Relaxed surfaces of Ag2HgSiSeS3 (Cm)

Miller indices refer to the conventional cell with roughly a = 8.1 Å, b = 8.1 Å, c = 7.1 Å, beta = 124.8°. A slab's termination, or an adsorbate's site, needn't be the most stable one. Unless it was free, the lattice is the bulk crystal's, which may come from another functional.

A (11-1) slab (16 Ag, 8 Hg, 24 S, 8 Se and 8 Si atoms), relaxed in r2SCAN+rVV10 with the first 16 atoms held:
64
Lattice="6.9763 0 0 -2.7094 10.3526 0 0 0 34.4614" pbc="T T F"
S 4.998 1.173 15.026
S 0.155 6.35 15.026
Ag 3.461 2.931 15.9
Ag -1.381 8.107 15.9
S 1.001 2.707 16.225
S 3.134 7.883 16.225
Hg 0.041 4.966 17.231
Hg 2.175 10.142 17.231
S 4.664 4.041 17.856
S -0.179 9.217 17.856
Ag 1.554 1.147 18.087
Ag 3.688 6.323 18.087
Se 6.067 0.97 19.225
Se 1.224 6.146 19.225
Si 4.772 2.831 19.614
Si -0.07 8.007 19.614
S 4.091 7.003 7.686
S 2.227 1.788 7.788
Hg -0.794 8.032 8.154
Se 5.361 3.961 8.538
Ag 3.52 9.168 8.742
Ag 0.904 3.617 8.753
Se 0.981 9.281 9.288
Si 4.316 5.7 9.462
Si 2.358 0.862 9.588
S 2.303 5.274 10.044
S 0.372 0.307 10.293
Ag 5.841 2.387 10.518
Ag 0.787 7.029 10.945
S -1.687 6.749 11.083
S 3.468 1.679 11.237
Hg 2.388 3.802 12.22
Hg 4.387 9.014 12.272
S -0.037 2.978 12.834
S 2.036 8.137 12.866
Ag -1.021 5.274 12.987
Ag 3.735 0.063 13.091
Se 3.5 5.077 14.214
Se -1.378 10.24 14.251
Si 0.032 1.76 14.579
Si 2.173 6.905 14.603
S 2.737 2.317 20.037
S 4.863 7.509 20.02
Ag 1.267 4.112 21.011
Ag 3.384 9.294 20.996
S 5.756 3.782 21.246
S 0.917 8.911 21.27
Hg 2.625 0.802 22.123
Hg 4.776 6.02 22.11
S 0.274 0.068 22.947
S 2.41 5.153 23.03
Ag -0.441 2.529 23.273
Ag 1.318 7.41 23.256
Se 3.922 2.047 24.055
Se -1.202 7.238 24.197
Si 2.52 3.764 24.672
Si -2.333 9.241 24.73
S 2.501 8.849 25.097
Ag -1.051 4.834 25.296
S 0.675 3.141 25.412
Ag 3.239 0.096 25.529
Hg 2.955 6.721 25.985
S 3.619 4.512 26.404
S -1.563 9.837 26.523

A (001) slab (6 Ag, 3 Hg, 9 S, 3 Se and 3 Si atoms), relaxed in r2SCAN+rVV10 with the first 12 atoms held:
24
Lattice="5.5987 0 0 -0.1501 5.5967 0 0 0 31.7399" pbc="T T F"
Ag 1.352 1.757 12.98
Ag 3.728 4.198 12.98
S 2.839 0.312 14.465
S 5.213 2.75 14.465
Si 4.136 1.424 15.749
Hg 1.367 4.12 15.822
S 5.393 0.201 16.942
Se 2.908 2.619 17.284
Ag 0.938 1.464 18.76
Ag 4.01 4.62 18.76
S 2.423 0.016 20.245
S 5.498 3.174 20.245
Ag 1.337 1.428 8.27
S 5.506 3.252 8.633
S 2.637 5.216 8.598
Hg 4.295 1.303 9.956
Si 1.321 4.189 9.954
S 2.553 2.932 11.169
Se 0.097 5.398 11.488
Si 1.183 4.305 21.531
Hg 4.089 1.484 21.678
S 2.607 3.396 22.838
Se 5.303 5.235 23.071
Ag 1.268 1.578 23.361

A (010) slab (10 Ag, 5 Hg, 15 S, 5 Se and 5 Si atoms), relaxed in r2SCAN+rVV10:
40
Lattice="6.9837 0 0 -2.4805 6.6404 0 0 0 33.4286" pbc="T T F"
S 2.525 0.97 7.009
Ag 0.32 0.678 7.741
Se 1.214 4.5 8.387
Si 3.397 0.183 8.699
S 5.343 1.029 8.989
Hg -0.897 3.745 9.477
S 2.301 0.638 10.535
Ag 1.928 3.14 10.559
Ag 4.379 6.458 10.585
S 4.391 3.982 11.22
Hg 3.524 0.087 12.721
S 0.675 4.071 12.666
Se 5.952 1.072 12.832
Si 5.66 3.345 12.859
Ag 2.118 3.141 14.485
S 4.553 3.969 14.559
S 2.339 0.674 14.996
Ag 4.475 6.426 14.985
Si 3.443 0.05 16.714
S 5.443 0.769 16.714
Hg -1.122 3.342 16.714
Se 1.256 4.4 16.714
S 2.339 0.674 18.433
Ag 4.475 6.426 18.443
Ag 2.118 3.141 18.943
S 4.553 3.969 18.87
Se 5.952 1.072 20.597
Si 5.66 3.345 20.57
Hg 3.524 0.087 20.708
S 0.675 4.071 20.763
S 4.391 3.982 22.208
Ag 4.379 6.458 22.843
S 2.301 0.638 22.893
Ag 1.928 3.14 22.869
Hg -0.897 3.745 23.952
S 5.343 1.029 24.44
Si 3.397 0.183 24.729
Se 1.214 4.5 25.042
Ag 0.32 0.678 25.688
S 2.525 0.97 26.419

A (31-2) slab (10 Ag, 5 Hg, 15 S, 5 Se and 5 Si atoms), relaxed in r2SCAN+rVV10 with the first 15 atoms held:
40
Lattice="6.9763 0 0 -0.4702 10.5374 0 0 0 27.1125" pbc="T T F"
Se 3.099 8.466 11.869
Hg 4.52 2.393 12.017
S 2.166 1.281 12.127
Ag 3.097 5.789 12.342
S 0.637 5.437 12.521
Si 1.804 9.918 13.098
S -0.209 9.211 13.201
Ag 1.19 3.178 13.416
Se 5.703 2.481 14.333
Hg 6.653 6.945 14.481
S 4.299 5.834 14.591
Ag 5.23 10.341 14.806
S 2.77 9.99 14.985
Si 4.408 3.933 15.561
S 2.394 3.226 15.664
S 4.542 2.449 7.13
S 1.977 10.449 8.273
Si 4.146 1.105 8.566
Ag 3.238 3.625 8.903
Se 0.732 4.055 9.008
S 6.442 7.184 9.506
Ag 1.07 1.582 9.716
Hg 1.493 8.532 9.844
S 5.534 0.782 10.109
Si 6.712 5.319 10.575
S 4.654 4.653 10.783
Ag 5.558 8.994 10.946
Ag 3.367 7.732 15.942
Ag 0.72 4.561 16.785
Se 0.779 7.15 16.814
Hg 2.543 0.907 17.068
S 6.501 10.446 17.106
S 5.393 3.773 17.475
Hg 4.691 5.911 18.157
Si 6.496 8.592 18.18
S 4.332 8.211 18.32
Ag 5.22 0.882 18.396
Se 3.154 1.762 19.429
Ag 1.745 10.09 19.883
S 0.286 8.257 20.054
